Relaxed structures: P63/mmc GaS(0001) on P42/mnm TiO2(100)

5 cells of GaS(0001) on 4 of TiO2(100), with [1-100] along [001]; the film is strained by +2.6% and −4.6% in the plane and +0.8% along its normal. The learned potential PET-MAD placed the film on the substrate, for up to three pairs of terminations. DFT then relaxed up to 6 Å on each side of the interface, with the rest of the substrate held and the rest of the film rigid, and the same atoms of each slab alone.

The interface (30 Ga, 64 O, 30 S and 32 Ti atoms), relaxed in r2SCAN+rVV10:
156
Lattice="-5.9148 0 0 -2.9574 -9.175 0 0 0 56" pbc="T T F"
O -5.917 -7.46 7.581
O -2.959 -7.46 7.581
O -5.917 -2.873 7.581
O -2.959 -2.873 7.581
Ti -7.397 -6.964 8.556
Ti -4.44 -6.964 8.556
Ti -4.44 -2.377 8.556
Ti -1.482 -2.377 8.556
O -5.912 -5.762 9.338
O -2.955 -5.762 9.338
O -5.912 -1.175 9.338
O -2.955 -1.175 9.338
O -7.393 -8.17 9.924
O -4.435 -8.17 9.924
O -4.435 -3.583 9.924
O -1.478 -3.583 9.924
Ti -5.925 -4.62 10.798
Ti -2.967 -4.62 10.798
Ti -5.925 -0.033 10.798
Ti -2.967 -0.033 10.798
O -7.394 -5.435 11.693
O -4.437 -5.435 11.693
O -4.437 -0.848 11.693
O -1.479 -0.848 11.693
O -5.914 -7.725 12.207
O -2.957 -7.725 12.207
O -5.914 -3.138 12.207
O -2.957 -3.138 12.207
Ti -7.393 -6.881 13.111
Ti -4.436 -6.881 13.111
Ti -4.436 -2.294 13.111
Ti -1.479 -2.294 13.111
O -5.915 -5.983 14.009
O -2.957 -5.983 14.009
O -5.915 -1.396 14.009
O -2.957 -1.396 14.009
O -7.393 -8.277 14.507
O -4.436 -8.277 14.507
O -4.436 -3.689 14.507
O -1.479 -3.689 14.507
Ti -5.915 -4.588 15.405
Ti -2.957 -4.588 15.405
Ti -2.957 0 15.405
Ti 0 0 15.405
O -7.394 -5.485 16.303
O -4.436 -5.485 16.303
O -4.436 -0.898 16.303
O -1.479 -0.898 16.303
O -5.915 -7.779 16.801
O -2.957 -7.779 16.801
O -5.915 -3.192 16.801
O -2.957 -3.192 16.801
Ti -7.393 -6.881 17.699
Ti -4.436 -6.881 17.699
Ti -4.436 -2.294 17.699
Ti -1.479 -2.294 17.699
O -5.915 -5.983 18.597
O -2.957 -5.983 18.597
O -5.915 -1.396 18.597
O -2.957 -1.396 18.597
O -7.393 -8.277 19.094
O -4.436 -8.277 19.094
O -4.436 -3.689 19.094
O -1.479 -3.689 19.094
Ti -5.915 -4.588 19.992
Ti -2.957 -4.588 19.992
Ti -2.957 0 19.992
Ti 0 0 19.992
O -7.393 -5.445 20.89
O -4.436 -5.445 20.89
O -4.436 -0.858 20.89
O -1.479 -0.858 20.89
O -5.915 -7.743 21.415
O -2.957 -7.743 21.414
O -5.914 -3.155 21.414
O -2.957 -3.156 21.415
Ti -7.393 -6.91 22.306
Ti -4.436 -6.91 22.306
Ti -4.434 -2.322 22.306
Ti -1.478 -2.323 22.306
O -5.915 -5.871 23.165
O -2.957 -5.869 23.157
O -5.915 -1.283 23.16
O -2.957 -1.283 23.161
O -7.396 -8.063 23.763
O -4.432 -8.063 23.763
O -4.438 -3.475 23.764
O -1.476 -3.476 23.762
Ti -5.914 -4.672 24.549
Ti -2.957 -4.669 24.537
Ti -5.914 -0.085 24.541
Ti -2.957 -0.082 24.545
O -7.397 -5.195 25.502
O -4.431 -5.199 25.501
O -4.433 -0.611 25.5
O -1.48 -0.609 25.502
S -5.897 -7.72 28.198
S -5.891 -4.034 28.231
S -2.935 -2.225 28.207
S -2.929 -5.895 28.251
S -5.888 -0.371 28.273
Ga -7.898 -7.715 29.336
Ga -4.957 -5.887 29.302
Ga -1.998 -4.046 29.317
Ga -4.94 -2.214 29.324
Ga -2.009 -0.382 29.304
Ga -4.958 -5.885 31.746
Ga -2.003 -0.379 31.747
Ga -7.907 -7.718 31.761
Ga -1.996 -4.048 31.753
Ga -4.951 -2.215 31.756
S -5.892 -7.719 32.841
S -2.934 -5.884 32.841
S -5.892 -4.049 32.841
S -2.934 -2.214 32.841
S -5.892 -0.379 32.841
S -7.927 -7.713 36.023
S -4.97 -5.878 36.023
S -2.012 -4.043 36.023
S -4.97 -2.208 36.023
S -2.012 -0.373 36.023
Ga -5.911 -7.712 37.116
Ga -2.953 -5.877 37.116
Ga -5.91 -4.042 37.116
Ga -2.953 -2.207 37.116
Ga -5.91 -0.372 37.116
Ga -5.908 -7.704 39.552
Ga -2.951 -5.869 39.552
Ga -5.908 -4.034 39.552
Ga -2.951 -2.199 39.552
Ga -5.908 -0.364 39.552
S -7.925 -7.704 40.637
S -4.967 -5.869 40.637
S -2.01 -4.034 40.637
S -4.967 -2.199 40.637
S -2.01 -0.364 40.637
S -5.893 -7.708 43.812
S -2.935 -5.873 43.812
S -5.893 -4.038 43.812
S -2.935 -2.203 43.812
S -5.893 -0.368 43.812
Ga -7.911 -7.709 44.899
Ga -4.953 -5.874 44.899
Ga -1.996 -4.039 44.899
Ga -4.953 -2.204 44.899
Ga -1.996 -0.369 44.899
Ga -7.918 -7.707 47.341
Ga -4.961 -5.872 47.341
Ga -2.004 -4.037 47.341
Ga -4.961 -2.202 47.341
Ga -2.004 -0.367 47.341
S -5.9 -7.706 48.433
S -2.942 -5.871 48.433
S -5.9 -4.036 48.433
S -2.942 -2.201 48.433
S -5.9 -0.366 48.433

The strained slab of P63/mmc GaS(0001) alone (30 Ga and 30 S atoms), relaxed in r2SCAN+rVV10:
60
Lattice="-5.9148 0 0 -2.9574 -9.175 0 0 0 33.6" pbc="T T F"
S -5.895 -7.722 6.693
S -2.938 -5.887 6.693
S -5.895 -4.052 6.693
S -2.938 -2.217 6.693
S -5.895 -0.382 6.693
Ga -7.914 -7.723 7.786
Ga -4.957 -5.888 7.786
Ga -1.999 -4.053 7.786
Ga -4.957 -2.218 7.786
Ga -1.999 -0.383 7.786
Ga -7.907 -7.721 10.227
Ga -4.95 -5.885 10.227
Ga -1.993 -4.051 10.227
Ga -4.95 -2.216 10.227
Ga -1.993 -0.381 10.227
S -5.889 -7.719 11.315
S -2.932 -5.885 11.315
S -5.889 -4.05 11.315
S -2.932 -2.215 11.315
S -5.889 -0.38 11.315
S -7.925 -7.713 14.498
S -4.967 -5.878 14.498
S -2.01 -4.043 14.498
S -4.967 -2.208 14.498
S -2.01 -0.373 14.498
Ga -5.908 -7.713 15.59
Ga -2.951 -5.878 15.59
Ga -5.908 -4.043 15.59
Ga -2.951 -2.208 15.59
Ga -5.908 -0.373 15.59
Ga -5.906 -7.705 18.026
Ga -2.948 -5.87 18.026
Ga -5.906 -4.035 18.026
Ga -2.948 -2.2 18.026
Ga -5.906 -0.365 18.026
S -7.922 -7.704 19.111
S -4.965 -5.869 19.111
S -2.007 -4.034 19.111
S -4.965 -2.199 19.111
S -2.007 -0.364 19.111
S -5.89 -7.709 22.287
S -2.933 -5.874 22.287
S -5.89 -4.039 22.287
S -2.933 -2.204 22.287
S -5.89 -0.369 22.287
Ga -7.908 -7.709 23.374
Ga -4.951 -5.874 23.374
Ga -1.994 -4.039 23.374
Ga -4.951 -2.204 23.374
Ga -1.994 -0.369 23.374
Ga -7.916 -7.707 25.815
Ga -4.958 -5.872 25.815
Ga -2.001 -4.037 25.815
Ga -4.958 -2.203 25.815
Ga -2.001 -0.367 25.815
S -5.897 -7.707 26.907
S -2.94 -5.872 26.907
S -5.897 -4.037 26.907
S -2.94 -2.202 26.907
S -5.897 -0.367 26.907
